Relaxed structures from a DFT study of these cases:
- rutile TiO2 with 4 Hf for Ti in 8 formula units; one quasi-random cell, stress-free
- anatase TiO2 with 4 Hf for Ti in 8 formula units; one quasi-random cell, stress-free
- α-PbO2-type TiO2 with 4 Hf for Ti in 8 formula units; one quasi-random cell, stress-free
- brookite TiO2 with 4 Hf for Ti in 8 formula units; one quasi-random cell, stress-free
- baddeleyite-type TiO2 with 4 Hf for Ti in 8 formula units; one quasi-random cell, stress-free

They can include metastable forms, forms that only their symmetry keeps from distorting, and reference structures, such as a clean host or a free molecule. Many lattices were held, and may come from another functional. Learned potentials proposed many of the starting structures, and made any amorphous part.

A crystal, started in the rutile structure (HfTiO4), relaxed in PBEsol with the lattice free:
{"group": "Cm", "cell": {"a": 14.042, "b": 6.634, "c": 6.728, "beta": 118.57}, "sites": [["Hf", "2a", 0.0039, 0, 0.0104], ["Hf", "2a", 0.1293, 0, 0.6316], ["Hf", "2a", 0.2516, 0.5, 0.7455], ["Hf", "2a", 0.2601, 0, 0.2554], ["O", "2a", 0.0049, 0.5, 0.1965], ["O", "2a", 0.0068, 0.5, 0.8215], ["O", "2a", 0.2528, 0.5, 0.062], ["O", "2a", 0.256, 0.5, 0.4403], ["O", "2a", 0.2606, 0, 0.951], ["O", "2a", 0.2614, 0, 0.5687], ["O", "2a", 0.4961, 0.5, 0.6898], ["O", "2a", 0.4966, 0.5, 0.3059], ["O", "4b", 0.1207, 0.3086, 0.6169], ["O", "4b", 0.1313, 0.2035, 0.1316], ["O", "4b", 0.3776, 0.2948, 0.8769], ["O", "4b", 0.3884, 0.1992, 0.3862], ["Ti", "2a", 0.0031, 0.5, 0.4672], ["Ti", "2a", 0.1311, 0.5, 0.1098], ["Ti", "2a", 0.3793, 0.5, 0.3883], ["Ti", "2a", 0.3842, 0, 0.8693]]}

A crystal, started in the rutile structure (HfTiO4), relaxed in r2SCAN+rVV10 with the lattice free:
{"group": "Cm", "cell": {"a": 14.058, "b": 6.625, "c": 6.71, "beta": 118.45}, "sites": [["Hf", "2a", 0.0039, 0, 0.009], ["Hf", "2a", 0.129, 0, 0.6308], ["Hf", "2a", 0.2518, 0.5, 0.746], ["Hf", "2a", 0.26, 0, 0.2556], ["O", "2a", 0.0052, 0.5, 0.1974], ["O", "2a", 0.0067, 0.5, 0.8196], ["O", "2a", 0.2529, 0.5, 0.0622], ["O", "2a", 0.2561, 0.5, 0.4404], ["O", "2a", 0.2605, 0, 0.9507], ["O", "2a", 0.2613, 0, 0.5684], ["O", "2a", 0.4963, 0.5, 0.6898], ["O", "2a", 0.4968, 0.5, 0.3055], ["O", "4b", 0.121, 0.3086, 0.6175], ["O", "4b", 0.1313, 0.2035, 0.1312], ["O", "4b", 0.3777, 0.2947, 0.877], ["O", "4b", 0.3882, 0.1994, 0.386], ["Ti", "2a", 0.0033, 0.5, 0.4707], ["Ti", "2a", 0.1305, 0.5, 0.1104], ["Ti", "2a", 0.379, 0.5, 0.3866], ["Ti", "2a", 0.384, 0, 0.8702]]}

A crystal, started in the rutile structure (HfTiO4), relaxed in LDA with the lattice free:
{"group": "Cm", "cell": {"a": 13.936, "b": 6.586, "c": 6.659, "beta": 118.5}, "sites": [["Hf", "2a", 0.004, 0, 0.0086], ["Hf", "2a", 0.1291, 0, 0.6314], ["Hf", "2a", 0.2516, 0.5, 0.7458], ["Hf", "2a", 0.2602, 0, 0.2562], ["O", "2a", 0.0057, 0.5, 0.1969], ["O", "2a", 0.0068, 0.5, 0.8179], ["O", "2a", 0.2533, 0.5, 0.0628], ["O", "2a", 0.2552, 0.5, 0.4394], ["O", "2a", 0.2614, 0, 0.5687], ["O", "2a", 0.2615, 0, 0.9515], ["O", "2a", 0.4958, 0.5, 0.689], ["O", "2a", 0.4964, 0.5, 0.3052], ["O", "4b", 0.1205, 0.3085, 0.6177], ["O", "4b", 0.1315, 0.204, 0.1309], ["O", "4b", 0.3777, 0.2942, 0.8768], ["O", "4b", 0.3886, 0.1998, 0.3865], ["Ti", "2a", 0.0031, 0.5, 0.4723], ["Ti", "2a", 0.13, 0.5, 0.111], ["Ti", "2a", 0.3783, 0.5, 0.3845], ["Ti", "2a", 0.3846, 0, 0.8715]]}

A crystal, started in the columbite structure (4 Hf, 16 O and 4 Ti atoms), relaxed in PBEsol with the lattice free:
24
Lattice="0.0643 0.0006 5.0308 4.7283 5.5697 0.0602 -4.7533 5.5902 -0.0589" pbc="T T T"
O -1.366 7.803 0.228
O -1.082 4.897 0.41
O -1.299 2.171 0.479
O 3.601 4.892 0.461
Hf 0.095 0.942 1.235
Ti -2.272 3.751 1.259
Ti 2.308 3.762 1.272
Hf -0.06 6.632 1.271
O -3.549 4.901 2.008
O 1.385 2.174 2.143
O 1.092 4.918 2.155
O 1.285 7.814 2.231
O -1.324 8.916 2.736
O -1.197 3.457 2.919
O 3.76 6.089 2.993
O -1.108 6.186 2.978
Ti -2.332 7.375 3.69
Hf 0.046 10.004 3.744
Ti 0.077 4.551 3.813
Hf 2.453 7.352 3.842
O -3.561 6.183 4.465
O 1.066 6.12 4.631
O 1.284 3.422 4.663
O 1.396 8.943 4.809

A crystal, started in the columbite structure (4 Hf, 16 O and 4 Ti atoms), loosely relaxed in r2SCAN+rVV10 with the lattice free:
24
Lattice="0.0639 0.0008 5.0357 4.7259 5.5663 0.06 -4.7478 5.5843 -0.0584" pbc="T T T"
O -1.361 7.8 0.226
O -1.085 4.898 0.41
O -1.292 2.171 0.475
O 3.596 4.895 0.456
Hf 0.095 0.941 1.237
Ti -2.27 3.746 1.26
Ti 2.307 3.762 1.273
Hf -0.058 6.631 1.273
O -3.542 4.898 2.014
O 1.38 2.175 2.146
O 1.096 4.92 2.159
O 1.288 7.808 2.237
O -1.314 8.904 2.733
O -1.192 3.448 2.922
O 3.755 6.082 2.991
O -1.106 6.18 2.98
Ti -2.333 7.369 3.695
Hf 0.049 9.994 3.748
Ti 0.073 4.55 3.816
Hf 2.455 7.341 3.847
O -3.555 6.174 4.473
O 1.069 6.114 4.641
O 1.281 3.416 4.666
O 1.391 8.929 4.817

A crystal, started in the columbite structure (4 Hf, 16 O and 4 Ti atoms), loosely relaxed in LDA with the lattice free:
24
Lattice="0.0236 0.4012 4.8829 4.956 5.0732 0.461 -5.0177 5.1128 0.4299" pbc="T T T"
O -1.202 2.495 0.467
O -1.329 4.92 0.717
O 3.625 4.928 0.768
O -1.324 7.485 0.861
Hf 0.26 1.149 1.125
Ti -2.709 3.706 1.413
Ti 2.176 3.661 1.463
Hf 0.153 6.208 1.614
O -4.085 4.42 2.406
O 0.849 4.408 2.546
O -3.299 7.032 2.721
O 1.682 7.026 2.672
O -1.605 3.619 3.035
O 4.19 6.083 3.325
O -0.851 6.089 3.397
O -1.696 8.597 3.417
Ti -0.264 4.295 4.181
Ti -2.262 6.875 4.316
Hf 2.685 6.856 4.402
Hf -0.267 9.388 4.604
O 1.218 3.074 4.858
O -3.632 5.599 4.993
O 1.237 5.507 5.077
O 1.212 8.132 5.33

A crystal, started in the brookite structure (4 Hf, 16 O and 4 Ti atoms), relaxed in PBEsol with the lattice free:
24
Lattice="0.0093 -0.0623 5.2963 -0.0125 5.5841 -0.0661 -9.5451 0.021 -0.0167" pbc="T T T"
O -7.307 2.28 0.14
O -6.91 4.965 0.135
Hf -3.608 2.196 0.719
Hf -1.255 5.128 0.718
O -9.378 1.001 0.913
O -4.986 3.633 0.88
O -4.692 0.71 1.709
O -0.033 3.67 1.656
Ti -8.296 2.346 1.841
Ti -6.067 4.991 1.845
O -2.563 1.944 2.459
O -2.336 4.833 2.46
O -7.267 0.65 2.656
O -6.979 3.448 2.805
Ti -3.646 0.429 3.343
Hf -1.263 3.255 3.362
O -9.31 1.949 3.463
O -4.922 4.701 3.554
O -4.743 1.915 4.235
O -0.129 4.73 4.297
Hf -8.187 0.543 4.49
Ti -5.982 3.305 4.509
O -2.65 0.551 5.01
O -2.184 3.355 5.169

A crystal, started in the brookite structure (4 Hf, 16 O and 4 Ti atoms), loosely relaxed in r2SCAN+rVV10 with the lattice free:
24
Lattice="0.0086 -0.0627 5.2957 -0.0114 5.5817 -0.0666 -9.5416 0.0191 -0.0155" pbc="T T T"
O -7.299 2.271 0.14
O -6.913 4.956 0.135
Hf -3.607 2.199 0.72
Hf -1.253 5.125 0.721
O -9.379 1.004 0.911
O -4.981 3.636 0.883
O -4.692 0.715 1.708
O -0.03 3.672 1.659
Ti -8.29 2.341 1.84
Ti -6.06 4.993 1.842
O -2.555 1.934 2.456
O -2.34 4.822 2.457
O -7.261 0.656 2.659
O -6.983 3.453 2.808
Ti -3.639 0.427 3.347
Hf -1.262 3.248 3.364
O -9.311 1.939 3.463
O -4.918 4.696 3.553
O -4.741 1.913 4.237
O -0.127 4.721 4.298
Hf -8.188 0.537 4.487
Ti -5.983 3.303 4.507
O -2.644 0.555 5.01
O -2.188 3.357 5.167

A crystal, started in the brookite structure (4 Hf, 16 O and 4 Ti atoms), loosely relaxed in LDA with the lattice free:
24
Lattice="0.0132 -0.0687 5.2475 -0.0092 5.5325 -0.0728 -9.4931 0.0152 -0.0238" pbc="T T T"
O -7.26 2.251 0.128
O -6.871 4.909 0.121
Hf -3.587 2.177 0.709
Hf -1.248 5.09 0.718
O -9.322 0.992 0.898
O -4.961 3.599 0.869
O -0.029 3.643 1.638
O -4.667 0.702 1.686
Ti -8.242 2.32 1.814
Ti -6.024 4.941 1.821
O -2.522 1.884 2.42
O -2.342 4.756 2.43
O -7.223 0.655 2.615
O -6.944 3.421 2.775
Ti -3.624 0.421 3.311
Hf -1.254 3.211 3.328
O -9.25 1.923 3.425
O -4.9 4.651 3.513
O -4.701 1.893 4.182
O -0.131 4.682 4.251
Hf -8.138 0.52 4.436
Ti -5.95 3.27 4.455
O -2.631 0.536 4.957
O -2.164 3.319 5.124

A crystal, started in the baddeleyite structure (4 Hf, 16 O and 4 Ti atoms), relaxed in PBEsol with the lattice free:
24
Lattice="-0.8338 -0.0472 5.1641 4.8932 4.9308 -0.0308 -5.0258 5.0668 -0.0769" pbc="T T T"
O -2.232 6.257 0.128
O 2.664 6.01 0.229
O -0.566 8.962 0.523
O -0.428 4.135 0.654
Hf -3.804 5.247 1.003
Ti 1.075 5.244 1.029
Ti -1.723 7.769 1.29
Hf -1.663 2.686 1.423
O -0.084 6.578 1.689
O -0.04 1.53 1.825
O 1.855 3.813 2.184
O -3.161 3.831 2.358
O -2.8 6.325 2.669
O 2.081 6.252 2.729
O -0.932 8.379 3.062
O -0.817 3.368 3.249
Ti 0.524 7.26 3.454
Ti 0.646 2.175 3.58
Hf 2.757 4.675 3.947
Hf -2.095 4.79 3.983
O -0.395 5.942 4.325
O -0.382 0.879 4.372
O 1.329 3.477 4.828
O -3.607 3.582 4.891

A crystal, started in the baddeleyite structure (4 Hf, 16 O and 4 Ti atoms), loosely relaxed in r2SCAN+rVV10 with the lattice free:
24
Lattice="-0.7077 -0.0598 5.2908 4.8886 4.8154 0.0742 -5.0559 4.9803 -0.2195" pbc="T T T"
O -2.178 6.106 0.237
O 2.638 5.812 0.375
O -0.614 8.711 0.445
O -0.441 3.903 0.461
Hf -3.858 5.145 0.913
Ti 1.069 4.887 0.953
Hf -1.705 2.609 1.404
Ti -1.533 7.471 1.419
O 0.037 6.292 1.795
O -0.081 1.45 1.905
O 1.961 3.737 2.211
O -3.158 3.798 2.306
O -2.82 6.264 2.748
O -0.755 3.477 3.111
O 2.258 6.235 3.07
O -0.838 8.227 3.093
Ti 0.623 2.258 3.578
Ti 0.632 7.094 3.583
Hf -2.063 4.749 4.004
Hf 2.891 4.595 4.121
O -0.334 5.85 4.447
O -0.238 0.939 4.548
O 1.314 3.485 4.809
O -3.54 3.513 4.917

A crystal, started in the baddeleyite structure (4 Hf, 16 O and 4 Ti atoms), loosely relaxed in LDA with the lattice free:
24
Lattice="-0.8522 -0.0209 5.066 4.8741 4.9483 -0.0255 -4.943 5.0224 -0.0188" pbc="T T T"
O 2.648 6.12 0.115
O -2.198 6.295 0.081
O -0.447 4.189 0.741
O -0.544 9.011 0.656
Hf -3.727 5.226 1.014
Ti 1.098 5.245 1.015
Ti -1.678 7.739 1.349
Hf -1.647 2.682 1.422
O -0.033 6.601 1.67
O 0.008 1.597 1.76
O 1.803 3.787 2.217
O -3.148 3.792 2.376
O 2.115 6.211 2.612
O -2.69 6.286 2.606
O -0.901 8.285 3.138
O -0.831 3.308 3.28
Ti 0.691 2.198 3.539
Ti 0.61 7.215 3.47
Hf 2.755 4.684 3.894
Hf -2.071 4.774 3.938
O -0.37 0.853 4.225
O -0.376 5.878 4.242
O 1.282 3.559 4.818
O -3.597 3.615 4.854
